Relaxed structures from a DFT study of Ti(OEt)4 adsorbed on bare Cu(111)

They can include metastable forms and reference structures, such as a clean host or a free molecule. Learned potentials proposed many of the starting structures, and made any amorphous part.

The free adsorbate (C8H20O4Ti), relaxed in vdW-DF2:
33
C8H20O4Ti
Ti 0.509 0.374 -0.601
C 4.102 -0.078 0.001
C 3.41 -0.17 -1.365
O 2.172 0.558 -1.387
H 4.284 0.965 0.266
H 3.482 -0.528 0.78
H 5.06 -0.605 -0.026
H 4.051 0.254 -2.145
H 3.214 -1.218 -1.625
C -2.311 2.392 0.278
C -1.823 2.381 -1.175
O -0.652 1.577 -1.36
H -3.192 3.032 0.371
H -1.533 2.771 0.944
H -2.582 1.385 0.604
H -2.606 1.991 -1.837
H -1.586 3.399 -1.504
C -0.434 -1.066 2.63
C 0.407 0.214 2.554
O 0.617 0.644 1.208
H 0.053 -1.88 2.09
H -1.422 -0.904 2.192
H -0.564 -1.366 3.673
H -0.09 1.028 3.095
H 1.387 0.056 3.02
C -2.44 -1.573 -1.501
C -1.111 -2.272 -1.19
O -0.077 -1.34 -0.859
H -2.793 -1.013 -0.631
H -3.2 -2.313 -1.766
H -2.323 -0.879 -2.335
H -1.229 -2.96 -0.345
H -0.777 -2.858 -2.053
